Relaxed surfaces of AlFe4CuS8 (R3m)

Miller indices refer to the conventional cell with roughly a = 7.0 Å, c = 17.3 Å. A slab's termination, or an adsorbate's site, needn't be the most stable one. Unless it was free, the lattice is the bulk crystal's, which may come from another functional.

A (01-12) slab (6 Al, 6 Cu, 24 Fe and 48 S atoms, net moment 0.2 μB), relaxed in r2SCAN with the first 30 atoms held:
84
Lattice="7.0349 0 0 0.0597 14.0501 0 0 0 29.0203" pbc="T T F"
Cu 5.388 3.452 12.03
Cu 5.418 10.477 12.03
S 0.218 6.95 13.205
S 3.588 6.943 13.234
S 0.248 13.975 13.205
S 3.617 13.968 13.234
Fe 1.871 1.737 13.321
S 0.194 3.446 13.32
S 3.55 3.442 13.344
Fe 1.852 5.104 13.314
Fe 1.901 8.762 13.321
S 0.224 10.471 13.32
S 3.58 10.467 13.344
Fe 1.882 12.129 13.314
Fe 5.39 6.955 14.483
Fe 5.42 13.98 14.483
S 1.909 1.764 15.697
Fe 0.201 3.417 15.714
Al 3.629 3.426 15.731
S 1.914 5.088 15.688
S 1.939 8.789 15.697
Fe 0.231 10.442 15.714
Al 3.659 10.451 15.731
S 1.943 12.113 15.688
S 5.403 1.755 15.814
S 5.403 5.057 15.824
S 5.433 8.78 15.814
S 5.433 12.082 15.824
Cu 1.926 6.934 16.99
Cu 1.956 13.959 16.99
S 4.013 6.969 7.862
S 6.98 3.444 8.12
S 7.025 10.516 8.12
S 3.729 3.429 8.152
S 3.768 10.523 8.152
S 6.98 6.981 8.282
S 3.845 13.994 8.264
S 6.979 13.997 8.327
Fe 5.346 5.117 8.469
Fe 5.379 8.831 8.497
Fe 5.324 1.698 8.586
Fe 5.408 12.229 8.555
Cu 2.092 6.995 8.868
Fe 1.814 3.452 9.344
Fe 1.861 10.537 9.36
Fe 3.674 14.025 10.616
S 1.847 5.304 10.72
Al 7.045 6.95 10.746
S 1.836 8.603 10.735
Al 0.136 13.978 10.703
S 1.806 1.593 10.8
S 5.367 1.58 10.84
S 5.355 5.305 10.775
S 5.36 8.628 10.763
S 1.892 12.31 10.795
S 5.416 12.349 10.828
Fe 3.696 6.988 10.91
S 3.735 3.408 18.204
S 0.053 6.913 18.176
S 3.778 6.892 18.194
Fe 5.516 12.289 18.215
S 0.099 13.977 18.205
S 3.814 13.95 18.197
S 0.125 3.381 18.268
Fe 5.374 8.519 18.295
S 0.166 10.433 18.314
S 3.799 10.436 18.273
Fe 5.366 1.619 18.443
Fe 5.497 5.099 18.375
Fe 1.906 3.386 19.609
Fe 1.956 10.425 19.668
Cu 5.574 10.482 20.031
Al 0.264 6.904 20.444
Fe 3.687 6.859 20.455
Al 0.31 13.962 20.474
Fe 3.752 13.97 20.473
S 5.441 1.489 20.73
S 5.488 5.352 20.735
S 5.48 8.425 20.832
S 1.918 1.476 20.946
S 1.954 5.289 20.858
S 1.955 8.463 20.928
S 2.019 12.343 20.877
S 5.539 12.482 20.952

A (01-12) slab (6 Al, 6 Cu, 24 Fe and 48 S atoms), relaxed in r2SCAN with the first 28 atoms held:
84
Lattice="7.0349 0 0 0.0597 14.0501 0 0 0 27.8545" pbc="T T F"
Cu 5.388 3.452 12.03
Cu 5.418 10.477 12.03
S 0.218 6.95 13.205
S 3.588 6.943 13.234
S 0.248 13.975 13.205
S 3.617 13.968 13.234
Fe 1.871 1.737 13.321
S 0.194 3.446 13.32
S 3.55 3.442 13.344
Fe 1.852 5.104 13.314
Fe 1.901 8.762 13.321
S 0.224 10.471 13.32
S 3.58 10.467 13.344
Fe 1.882 12.129 13.314
Fe 5.39 6.955 14.483
Fe 5.42 13.98 14.483
S 1.909 1.764 15.697
Fe 0.201 3.417 15.714
Al 3.629 3.426 15.731
S 1.914 5.088 15.688
S 1.939 8.789 15.697
Fe 0.231 10.442 15.714
Al 3.659 10.451 15.731
S 1.943 12.113 15.688
S 5.403 1.755 15.814
S 5.403 5.057 15.824
S 5.433 8.78 15.814
S 5.433 12.082 15.824
S 3.997 6.972 7.831
S 4.027 13.997 7.831
S 3.71 3.459 8.126
S 6.984 3.476 8.064
S 3.74 10.485 8.126
S 7.014 10.501 8.064
S 6.985 6.984 8.276
S 7.014 14.009 8.276
Fe 5.348 1.783 8.485
Fe 5.334 5.152 8.455
Fe 5.377 8.808 8.485
Fe 5.364 12.177 8.455
Cu 2.093 6.993 8.871
Cu 2.124 14.018 8.871
Fe 1.806 3.48 9.317
Fe 1.836 10.505 9.317
S 1.797 1.583 10.733
S 1.84 5.306 10.714
Al 7.037 6.95 10.75
S 1.827 8.608 10.733
S 1.869 12.331 10.714
Al 7.067 13.975 10.75
S 5.325 1.606 10.752
S 5.346 5.306 10.764
S 5.355 8.631 10.752
S 5.376 12.331 10.764
Fe 3.69 6.997 10.91
Fe 3.72 14.022 10.91
Cu 1.931 6.939 16.938
Cu 1.961 13.964 16.938
S 0.045 6.93 18.136
S 0.074 13.955 18.136
S 3.747 3.413 18.196
S 3.793 6.914 18.15
S 3.777 10.438 18.196
S 3.823 13.939 18.15
S 0.117 3.384 18.271
Fe 5.504 5.12 18.35
S 0.147 10.409 18.271
Fe 5.534 12.145 18.35
Fe 5.354 1.593 18.391
Fe 5.384 8.618 18.391
Fe 1.917 3.402 19.593
Fe 1.947 10.427 19.593
Al 0.26 6.928 20.399
Fe 3.726 6.919 20.41
Fe 3.756 13.944 20.41
Al 0.29 13.953 20.399
S 5.429 1.445 20.712
S 5.486 5.378 20.71
S 5.459 8.47 20.712
S 5.516 12.403 20.71
S 1.98 5.335 20.815
S 2.01 12.36 20.815
S 1.921 1.463 20.885
S 1.951 8.488 20.885

A (11-23) slab (4 Al, 4 Cu, 16 Fe and 32 S atoms, net moment 0.4 μB), relaxed in r2SCAN with the first 23 atoms held:
56
Lattice="7.0349 0 0 3.5217 11.6746 0 0 0 25.3923" pbc="T T F"
Cu 5.336 9.015 10.489
Al 3.548 1.06 10.844
Fe 7.154 1.058 10.824
Fe 8.855 6.914 10.929
Fe 5.309 4.785 11.214
S 1.832 2.582 11.511
S 5.322 2.496 11.621
S 3.499 8.448 11.674
S 7.178 8.462 11.654
Fe 8.836 9.965 12.353
S 3.68 0.007 13.039
S 1.858 5.928 13.092
S 3.536 11.664 13.062
S 5.352 5.872 13.193
Cu 1.845 3.7 13.474
Al 3.578 7.419 13.829
Fe 7.184 7.418 13.809
Fe 5.363 1.599 13.914
Fe 5.339 11.144 14.198
S 8.897 8.941 14.496
S 3.686 3.146 14.639
S 5.352 8.856 14.606
S 7.042 3.133 14.659
S 5.306 5.091 7.056
S 7.045 10.712 7.125
S 3.613 10.808 7.072
S 1.828 5.065 7.26
Fe 1.815 0.168 7.957
Cu 5.324 3.071 8
Fe 3.651 6.31 8.073
Al 7.002 6.326 8.108
Fe 8.872 10.215 8.163
S 5.286 7.864 8.462
S 3.434 2.051 8.636
S 7.218 2.079 8.6
S 8.867 7.859 8.557
Fe 1.8 3.638 9.208
S 3.496 5.279 10.145
S 7.209 5.275 10.165
S 5.357 11.223 10.19
S 8.87 11.211 10.226
Fe 5.353 4.633 15.529
Fe 2.017 4.786 15.99
S 7.217 6.15 16.026
S 3.741 6.312 16.046
S 1.863 0.56 16.169
S 5.406 0.544 16.271
Cu 8.979 9.884 16.59
Al 7.095 2.132 16.7
Fe 3.758 2.217 16.716
Fe 5.639 7.668 16.743
Fe 5.298 10.102 16.73
S 5.429 3.528 17.611
S 7.061 9.19 17.639
S 1.863 3.257 17.717
S 3.715 9.121 17.774

A (02-21) slab (8 Al, 8 Cu, 32 Fe and 64 S atoms), relaxed in r2SCAN with the first 42 atoms held:
112
Lattice="12.2167 0 0 4.0559 13.452 0 0 0 26.0771" pbc="T T F"
S 11.148 2.053 11.43
S 12.23 5.615 11.414
S 13.176 8.779 11.43
S 14.258 12.341 11.414
S 6.013 5.512 11.476
S 8.041 12.238 11.476
S 5.039 2.146 11.584
S 7.067 8.872 11.584
Cu 8.133 4.875 11.863
Cu 10.161 11.601 11.863
Fe 3.015 0.856 12.19
Fe 4.103 4.35 12.182
Fe 5.043 7.582 12.19
Fe 6.131 11.076 12.182
Fe 9.124 0.92 12.294
Fe 11.151 7.646 12.294
Fe 12.245 3.628 12.62
Fe 14.273 10.354 12.62
S 3.09 6.383 12.878
S 5.118 13.109 12.878
S 8.118 2.942 13.036
S 2.104 3.023 12.987
S 9.198 6.482 13.041
S 4.132 9.749 12.987
S 10.146 9.668 13.036
S 11.226 13.208 13.041
Al 6.137 1.795 13.733
Al 8.165 8.521 13.733
S 4.094 0.7 14.397
S 5.039 3.863 14.413
S 6.122 7.426 14.397
S 7.067 10.589 14.413
S 10.093 0.597 14.46
S 12.121 7.323 14.46
S 11.148 3.957 14.567
S 13.176 10.683 14.567
Cu 2.025 6.685 14.847
Cu 4.053 13.411 14.847
Fe 9.124 2.667 15.173
Fe 10.211 6.16 15.165
Fe 11.151 9.393 15.173
Fe 12.239 12.886 15.165
S 9.782 5.747 6.91
S 11.81 12.473 6.91
S 6.153 3.971 8.192
Al 8.048 5.256 8.19
S 8.181 10.697 8.192
Al 10.076 11.982 8.19
S 11.95 3.596 8.324
S 13.978 10.322 8.324
S 4.866 0.47 8.446
S 6.894 7.196 8.446
S 10.991 0.329 8.556
S 13.018 7.055 8.556
Fe 11.031 5.757 8.797
Fe 13.059 12.483 8.797
Fe 10.317 2.429 9.336
Cu 1.603 3.159 9.348
Fe 12.345 9.155 9.336
Cu 3.631 9.885 9.348
Fe 5.185 5.816 9.39
Fe 7.212 12.542 9.39
Fe 6.123 2.016 9.535
Fe 8.151 8.742 9.535
S 8.188 1.241 9.848
S 10.216 7.967 9.848
S 3.111 4.665 9.948
S 5.139 11.391 9.948
S 1.938 1.061 9.996
S 9.26 4.498 9.956
S 3.966 7.787 9.996
S 11.288 11.224 9.956
Al 14.194 6.638 10.63
Al 16.222 13.364 10.63
Fe 3.135 2.722 15.35
Fe 5.163 9.448 15.35
Fe 6.081 5.468 15.634
Fe 8.109 12.194 15.634
S 7.178 1.487 15.881
S 1.124 1.587 15.899
S 8.185 4.851 15.904
S 9.206 8.213 15.881
S 3.152 8.313 15.899
S 10.213 11.577 15.904
S 1.897 4.818 16.026
S 3.925 11.544 16.026
Al 12.208 3.498 16.768
Al 14.236 10.224 16.768
S 10.341 2.161 17.273
S 12.369 8.887 17.273
Fe 13.096 6.578 17.447
Fe 15.124 13.304 17.447
S 11.071 5.485 17.54
S 13.099 12.211 17.54
S 4.106 2.423 17.581
S 5.058 5.74 17.586
S 6.134 9.149 17.581
S 7.086 12.466 17.586
Cu 6.324 2.449 17.723
Cu 8.352 9.175 17.723
Fe 9.108 4.027 17.825
Fe 11.136 10.753 17.825
Fe 2.013 1.102 17.948
Fe 4.041 7.828 17.948
Fe 3.044 4.486 17.995
Fe 5.072 11.212 17.995
S 1.249 3.147 18.801
S 3.277 9.873 18.801
S 2.364 6.503 19.075
S 4.392 13.229 19.075
S 7.589 3.432 19.19
S 9.617 10.158 19.19

A (11-20) slab (6 Al, 6 Cu, 24 Fe and 48 S atoms), relaxed in r2SCAN:
84
Lattice="12.1942 0 0 -4.0634 11.5212 0 0 0 24.789" pbc="T T F"
S 9.363 4.147 7.202
S 1.234 9.907 7.202
S 0.752 1.614 7.259
S 4.817 7.375 7.259
Fe 11.089 2.962 7.681
Fe 2.96 8.723 7.681
S 3.97 1.512 8.798
S 5.899 4.305 8.751
Fe 8.109 5.049 8.817
S 8.035 7.272 8.798
S -2.23 10.066 8.751
Fe -0.019 10.81 8.817
S 10.324 1.304 8.92
S 0.199 4.272 8.88
S 2.195 7.065 8.92
S 4.264 10.032 8.88
Al 0.228 0.143 9.052
Fe 1.982 2.648 9.064
Al 4.293 5.904 9.052
Fe 6.048 8.409 9.064
Cu 8.32 0.611 9.348
Cu 0.192 6.371 9.348
Fe -1.029 2.923 10.481
S 3.097 4.313 10.49
Fe 3.036 8.684 10.481
S 7.163 10.073 10.49
Fe 5.058 2.869 10.558
Fe 9.123 8.629 10.558
S 0.933 1.515 10.716
S 6.984 1.515 10.743
S 9.175 4.307 10.708
S -1.145 7.276 10.743
S 4.998 7.275 10.716
S 1.046 10.068 10.708
Al 6.051 0.049 12.395
Cu 2.14 0.607 12.395
S 4.179 1.503 12.395
S 10.12 1.537 12.395
Fe 8.052 2.911 12.395
S 6.065 4.167 12.395
S -0.19 4.31 12.395
Fe 2.01 5.1 12.395
Al 10.117 5.809 12.395
Cu 6.205 6.368 12.395
S 1.991 7.297 12.395
S 8.244 7.263 12.395
Fe -0.077 8.672 12.395
S -2.063 9.928 12.395
S 3.876 10.071 12.395
Fe 6.075 10.861 12.395
S 6.984 1.515 14.046
S -1.145 7.276 14.046
S 0.933 1.515 14.073
S 9.175 4.307 14.081
S 4.998 7.275 14.073
S 1.046 10.068 14.081
Fe 5.058 2.869 14.231
Fe 9.123 8.629 14.231
Fe -1.029 2.923 14.308
S 3.097 4.313 14.299
Fe 3.036 8.684 14.308
S 7.163 10.073 14.299
Cu 8.32 0.611 15.441
Cu 0.192 6.371 15.441
Al 0.228 0.143 15.737
Fe 1.982 2.648 15.725
Al 4.293 5.904 15.737
Fe 6.048 8.409 15.725
S 10.324 1.304 15.869
S 0.199 4.272 15.909
S 2.195 7.065 15.869
S 4.264 10.032 15.909
S 3.97 1.512 15.991
S 5.899 4.305 16.038
Fe 8.109 5.049 15.972
S 8.035 7.272 15.991
S -2.23 10.066 16.038
Fe -0.019 10.81 15.972
Fe 11.089 2.962 17.108
Fe 2.96 8.723 17.108
S 0.752 1.614 17.53
S 4.817 7.375 17.53
S 9.363 4.147 17.587
S 1.234 9.907 17.587
